Relaxed structures from a DFT study of these cases:
- the O-O pair (O off-centre on a vacant Ni site) in NiAl (Pm-3m); CsCl type structure, 108-site supercell
- O off-centre on a vacant Ni site in NiAl (Pm-3m); CsCl type structure, 108-site supercell

They can include metastable forms, forms that only their symmetry keeps from distorting, and reference structures, such as a clean host or a free molecule. Many lattices were held, and may come from another functional. Learned potentials proposed many of the starting structures, and made any amorphous part.

A supercell with O in place of Ni and O in place of Ni (54 Al, 52 Ni and 2 O atoms), relaxed in r2SCAN:
108
Lattice="8.5863 0 8.5863 0 8.5863 8.5863 -8.5863 0 8.5863" pbc="T T T"
Ni -2.805 0 2.868
Ni -0.032 0 2.869
Al -1.421 1.445 4.29
Al 1.434 1.428 4.294
Ni -2.777 0 5.71
Ni -0.017 0 5.729
Ni 2.862 0 5.718
Ni -0.002 2.864 5.722
O -5.724 0 6.921
Al -4.334 1.39 7.12
Al 1.432 1.431 7.15
Al 4.293 1.431 7.15
Al -1.431 4.293 7.143
Al -1.422 1.436 7.162
Al 1.427 4.284 7.162
Ni -2.867 0 8.562
Ni 0.01 0 8.599
Ni 2.862 0 8.574
Ni 5.714 0 8.599
Ni -2.874 2.85 8.574
Ni 0.004 2.858 8.583
Ni 2.862 2.852 8.599
Ni 5.72 2.858 8.583
Ni 0.012 5.736 8.574
Ni -5.724 0 8.886
Al -1.434 1.439 10.008
Al 1.456 1.406 10.037
Al 4.268 1.406 10.037
Al 7.158 1.439 10.008
Al -7.184 1.46 10.05
Al -4.265 1.46 10.05
Al -4.286 4.291 10.008
Al -1.431 4.293 10.014
Al 1.423 4.296 10.008
Al 4.301 4.296 10.008
Al -1.429 7.148 10.008
Al 1.402 7.127 10.05
Ni -5.724 0 11.441
Ni 0.027 2.835 11.447
Ni 5.697 2.835 11.447
Ni -2.89 5.752 11.447
Ni -2.831 0 11.456
Ni -0.058 0 11.454
Ni -5.724 2.894 11.456
Ni -2.851 2.873 11.458
Ni 2.862 2.92 11.454
Ni 8.575 2.873 11.458
Ni -5.724 5.667 11.454
Ni -0.011 5.713 11.458
Ni 2.862 5.693 11.456
Ni 5.735 5.713 11.458
Al 1.504 1.358 12.849
Al 4.221 1.358 12.849
Al -4.366 7.228 12.849
O 2.862 0 12.866
Al -4.296 1.428 12.88
Al -1.442 1.445 12.876
Al -7.169 4.283 12.876
Al -4.28 4.283 12.876
Al -1.431 4.293 12.886
Al 1.418 4.304 12.876
Al 4.307 4.304 12.876
Al 7.155 4.293 12.886
Al -1.421 7.142 12.876
Al 1.434 7.158 12.88
Al 4.291 7.158 12.88
Ni -2.845 0 14.315
Ni -0.085 0 14.296
Ni 0.056 2.806 14.296
Ni 5.668 2.806 14.296
Ni -5.724 2.879 14.315
Ni -2.861 2.864 14.308
Ni 2.862 2.947 14.296
Ni -5.724 5.639 14.296
Ni -0.002 5.723 14.308
Ni 2.862 5.708 14.315
Ni 5.726 5.723 14.308
Ni -2.919 5.781 14.296
Al -1.44 1.436 15.748
Al 1.472 1.39 15.707
Al -4.289 4.284 15.748
Al -1.431 4.293 15.729
Al 1.427 4.302 15.748
Al 4.298 4.302 15.748
Al -7.114 7.196 15.707
Al -4.334 7.196 15.707
Al -1.422 7.151 15.748
Al 1.432 7.156 15.736
Al 4.293 7.156 15.736
Al 7.146 7.151 15.748
Ni 0.005 0 17.148
Ni 2.862 2.857 17.148
Ni -5.724 5.729 17.148
Ni 0.012 2.85 17.161
Ni -2.874 5.736 17.161
Ni 0.004 5.728 17.169
Ni 2.862 5.735 17.185
Ni 5.72 5.728 17.169
Al -1.431 4.293 18.6
Al 1.423 4.291 18.595
Al -4.265 7.127 18.636
Al -1.434 7.148 18.595
Al 1.456 7.18 18.623
Al 4.268 7.18 18.623
Ni 0.027 5.752 20.034
Al 1.504 7.228 21.435
Al -1.442 7.142 21.462
Ni 0.056 5.781 22.883

A supercell with O in place of Ni and O in place of Ni (54 Al, 52 Ni and 2 O atoms), relaxed in r2SCAN:
108
Lattice="8.5863 0 8.5863 0 8.5863 8.5863 -8.5863 0 8.5863" pbc="T T T"
Ni -0.044 0 2.89
Ni 2.865 0 2.864
Ni -0.002 2.868 2.873
Al -1.45 1.417 4.315
Al 1.433 1.435 4.294
O -4 0 5.63
Ni 0.007 0 5.721
Ni 2.853 0 5.699
Ni -0.02 2.848 5.729
O -5.909 0 7.02
Al -4.315 1.331 7.035
Al -1.457 1.406 7.129
Al 4.288 1.426 7.145
Al 1.437 1.428 7.153
Al -1.418 4.305 7.161
Al 1.427 4.288 7.157
Ni -2.892 2.811 8.523
Ni -2.882 0 8.64
Ni -0.03 0 8.563
Ni 2.867 0 8.606
Ni 5.723 0 8.593
Ni 8.541 0 8.593
Ni -0.001 2.859 8.574
Ni 2.864 2.867 8.583
Ni 0.016 5.744 8.574
Ni -5.658 0 8.929
Al -7.183 1.45 10.049
Al -1.426 1.44 10.014
Al 1.422 1.431 10.004
Al 4.292 1.442 10.002
Al 7.158 1.452 10.01
Al -4.285 4.3 10.018
Al -1.439 4.291 10.007
Al 1.433 4.288 10.017
Al 4.301 4.286 10.018
Al -1.428 7.134 10.01
Al 1.403 7.137 10.049
Al -4.257 1.478 10.069
Ni 5.737 0 11.345
Ni -2.835 0 11.44
Ni 2.874 0 11.4
Ni 0.001 2.856 11.442
Ni 0.009 0 11.455
Ni 2.868 2.834 11.474
Ni 5.718 2.825 11.485
Ni -5.724 2.884 11.458
Ni -2.853 2.881 11.461
Ni -0.002 5.719 11.459
Ni 2.862 5.703 11.458
Ni 5.734 5.706 11.461
Ni -5.718 5.752 11.474
Ni -2.869 5.761 11.485
Al -4.29 1.432 12.887
Al -1.437 1.44 12.871
Al 1.453 1.406 12.884
Al 4.306 1.363 12.923
Al -7.166 4.295 12.878
Al -4.289 4.284 12.871
Al -1.414 4.284 12.876
Al 1.421 4.292 12.878
Al 4.298 4.302 12.871
Al 7.172 4.302 12.876
Al -4.28 7.223 12.923
Al -1.45 7.17 12.901
Al 1.433 7.152 12.88
Al 4.297 7.155 12.887
Ni -2.85 0 14.309
Ni -0.082 0 14.292
Ni 0.032 2.827 14.306
Ni -5.729 2.887 14.31
Ni -2.855 2.878 14.311
Ni 2.887 2.923 14.31
Ni 5.724 2.941 14.307
Ni -2.862 5.645 14.307
Ni -5.699 5.663 14.31
Ni -0.02 5.739 14.315
Ni 2.857 5.699 14.31
Ni 5.731 5.708 14.311
Al -4.315 7.255 15.621
Al -1.442 1.432 15.742
Al 1.446 1.409 15.713
Al -4.294 4.278 15.748
Al -1.418 4.282 15.747
Al 1.427 4.299 15.743
Al 4.292 4.308 15.748
Al -7.141 7.177 15.713
Al -1.457 7.181 15.715
Al 1.437 7.159 15.739
Al 4.288 7.161 15.731
Al 7.145 7.154 15.742
Ni -2.892 5.775 17.109
Ni 0.016 2.843 17.16
Ni -2.866 2.866 17.167
Ni 2.872 2.858 17.153
Ni -5.714 5.728 17.153
Ni -0.001 5.728 17.16
Ni 2.864 5.719 17.169
Ni 5.72 5.72 17.167
Al -1.439 4.296 18.594
Al 1.433 4.299 18.603
Al -1.426 7.146 18.601
Al 4.292 7.145 18.588
Al 1.422 7.155 18.59
Al -4.257 7.109 18.655
Ni 0.001 5.73 20.028
Al -1.437 7.146 21.457
Al 1.453 7.18 21.47
Ni 0.032 5.76 22.893

A supercell with O in place of Ni and O in place of Ni (54 Al, 52 Ni and 2 O atoms), relaxed in r2SCAN:
108
Lattice="8.5863 0 8.5863 0 8.5863 8.5863 -8.5863 0 8.5863" pbc="T T T"
Ni -2.862 0 2.862
Ni -0.014 0 2.892
Al -1.437 1.441 4.296
Al 1.435 1.432 4.305
Ni -2.819 0 5.737
Ni -0.028 0 5.704
Ni 2.874 0 5.704
Ni -2.897 2.828 5.737
Ni -0.004 2.867 5.728
O -5.912 0 6.939
Al -4.356 1.381 7.114
Al 4.288 1.429 7.145
Al -1.436 4.284 7.143
Al -1.426 1.429 7.166
Al 1.431 1.417 7.155
Al 1.431 4.268 7.155
Ni -2.901 0 8.563
Ni -0.012 0 8.606
Ni 2.89 0 8.606
Ni 5.681 0 8.574
Ni -2.879 2.857 8.568
Ni -0.002 2.881 8.583
Ni 2.866 2.867 8.583
Ni 0.008 5.657 8.586
Ni -5.623 0 8.9
Al -7.187 1.44 10.048
Al -1.435 1.432 10.007
Al 1.427 1.432 10.006
Al 4.299 1.441 10.015
Al 7.176 1.403 10.004
Al -4.291 4.307 10.008
Al -1.447 4.294 10.014
Al 1.446 4.284 10.026
Al 4.295 4.279 10.008
Al 1.4 7.146 10.048
Al -1.41 7.184 10.004
Al -4.253 1.483 10.061
Ni -5.721 0 11.441
Ni -2.862 0 11.448
Ni 2.876 0 11.418
Ni -2.862 2.891 11.448
Ni -0.006 2.883 11.428
Ni 5.724 2.852 11.448
Ni 8.578 2.854 11.439
Ni -2.862 5.734 11.448
Ni -0.009 5.733 11.439
Ni 5.724 5.696 11.448
Ni -0.003 0 11.456
Ni -5.718 2.883 11.469
Ni 2.871 2.854 11.458
Ni -5.715 5.733 11.458
Ni 2.868 5.704 11.469
Al 1.463 1.44 12.849
Al -1.471 1.483 12.836
Al -4.289 1.432 12.89
Al 4.273 1.403 12.893
Al -7.17 4.284 12.871
Al -4.277 4.294 12.883
Al -1.433 4.307 12.889
Al 1.416 4.302 12.871
Al 4.309 4.292 12.883
Al 7.153 4.279 12.889
Al -1.437 7.145 12.882
Al -4.314 7.184 12.893
Al 1.435 7.154 12.891
Al 4.297 7.154 12.89
Ni -0.101 0 13.997
Ni -2.824 0 14.334
Ni 0.025 2.837 14.323
Ni -5.722 2.881 14.314
Ni -2.845 2.857 14.328
Ni 2.854 2.93 14.311
Ni -8.561 5.749 14.323
Ni -5.733 5.657 14.311
Ni -0.004 5.72 14.314
Ni 2.865 5.705 14.314
Ni 5.742 5.729 14.328
Ni -2.897 5.758 14.324
Al 1.431 1.419 15.742
Al -1.436 4.302 15.729
Al 1.431 4.318 15.742
Al -7.155 7.167 15.742
Al -4.356 7.206 15.7
Al 1.431 7.169 15.742
Al 4.288 7.157 15.731
Al -1.369 1.381 15.783
Al -4.288 4.284 15.754
Al 4.298 4.302 15.754
Al -1.426 7.157 15.752
Al 7.218 7.206 15.783
O 0.188 0 15.958
Ni -2.827 2.828 17.16
Ni 2.837 2.837 17.16
Ni 0.008 2.93 17.172
Ni -5.75 5.749 17.16
Ni -2.879 5.729 17.155
Ni -0.002 5.705 17.169
Ni 2.866 5.72 17.169
Ni 5.759 5.758 17.16
Al -1.447 4.292 18.6
Al 1.446 4.302 18.612
Al -4.253 7.104 18.648
Al 4.299 7.145 18.601
Al -1.435 7.154 18.593
Al 1.427 7.154 18.592
Ni -0.006 5.704 20.014
Al -1.471 7.104 21.422
Al 1.463 7.146 21.436

A supercell with O in place of Ni and O in place of Ni (54 Al, 52 Ni and 2 O atoms), relaxed in r2SCAN:
108
Lattice="8.5863 0 8.5863 0 8.5863 8.5863 -8.5863 0 8.5863" pbc="T T T"
Ni -2.87 0.006 2.88
Al -1.422 1.441 4.283
Al 1.429 1.426 4.297
Ni -2.784 0.003 5.726
Ni -0.02 0.005 5.724
Ni -2.881 2.843 5.727
Ni 2.846 2.889 5.746
Ni -0.002 2.868 5.751
O -5.703 0.022 6.906
Al -4.326 1.398 7.118
Al 1.44 1.416 7.147
Al -1.43 1.43 7.155
Al 4.287 1.424 7.159
Al -1.398 4.326 7.192
Al 1.373 4.35 7.211
O -0.022 5.703 7.404
Ni -2.868 0.002 8.559
Ni -0.005 0.02 8.587
Ni 2.867 0.005 8.614
Ni -0.003 2.784 8.585
Ni -2.843 2.881 8.584
Ni 2.828 2.898 8.576
Al -1.441 1.422 10.028
Al 1.439 1.433 10.021
Al 4.301 1.438 10
Al 7.144 1.434 10.017
Al -7.173 1.466 10.048
Al -4.272 1.452 10.031
Al -4.302 4.284 10.028
Al -1.418 4.306 10.008
Al 1.415 4.296 10.014
Al 4.296 4.282 10.017
Al -1.428 7.139 10.014
Al 1.365 7.089 10.014
Ni 2.872 0.01 11.424
Ni -0.006 2.87 11.43
Ni 5.727 2.864 11.43
Ni 8.581 2.856 11.444
Ni -2.854 5.718 11.43
Ni 2.847 5.711 11.437
Ni 5.718 5.719 11.444
Ni -0.013 8.571 11.437
Ni 2.853 8.577 11.442
Ni -2.856 0.005 11.453
Ni 0.015 0.013 11.46
Ni -5.719 2.868 11.453
Ni -2.864 2.86 11.467
Ni 2.868 2.854 11.467
Ni -5.711 5.74 11.46
Ni -0.01 5.714 11.473
Al -7.137 4.258 12.849
Al -4.299 1.425 12.895
Al -1.434 1.442 12.88
Al 1.447 1.428 12.883
Al 4.28 1.418 12.888
Al -4.282 4.29 12.88
Al -1.438 4.286 12.897
Al 1.423 4.292 12.876
Al 4.303 4.302 12.869
Al 7.134 4.272 12.865
Al -1.433 7.147 12.876
Al -4.296 7.171 12.883
Al 1.432 7.156 12.886
Al 4.288 7.153 12.883
Ni 0.034 2.826 14.321
Ni -2.862 2.862 14.319
Ni 2.865 2.94 14.312
Ni -5.73 5.651 14.322
Ni -0.005 5.719 14.283
Ni 2.868 5.704 14.31
Ni 5.73 5.722 14.338
Ni -2.898 5.758 14.321
Ni 2.858 8.582 14.294
Ni 5.751 8.57 14.333
Al -1.442 1.442 15.742
Al 1.489 1.375 15.686
Al -4.282 4.282 15.742
Al -1.424 4.3 15.738
Al 1.422 4.309 15.75
Al 4.292 4.295 15.742
Al -1.416 7.146 15.75
Al -7.155 7.155 15.742
Al -4.35 7.213 15.686
Al 1.431 7.155 15.742
Al 4.278 7.164 15.734
Al 7.212 7.097 15.797
Ni 2.865 2.856 17.146
Ni 0.006 0.073 17.161
Ni 0.016 2.835 17.15
Ni -2.862 2.862 17.164
Ni -5.651 5.73 17.161
Ni -2.889 5.74 17.15
Ni 0.004 5.728 17.19
Ni 2.882 5.719 17.173
Ni 5.646 5.721 17.171
Ni 5.76 8.552 17.162
Ni -5.761 8.55 17.469
Al -1.425 4.299 18.589
Al 1.433 4.298 18.6
Al -4.258 7.137 18.634
Al -1.426 7.158 18.6
Al 1.43 7.154 18.597
Al 4.295 7.164 18.608
Ni 0.009 5.734 20.041
Al -1.466 7.173 21.436
Al 1.497 7.222 21.47
Ni 0.036 5.761 22.601
Ni -0.073 8.58 22.909
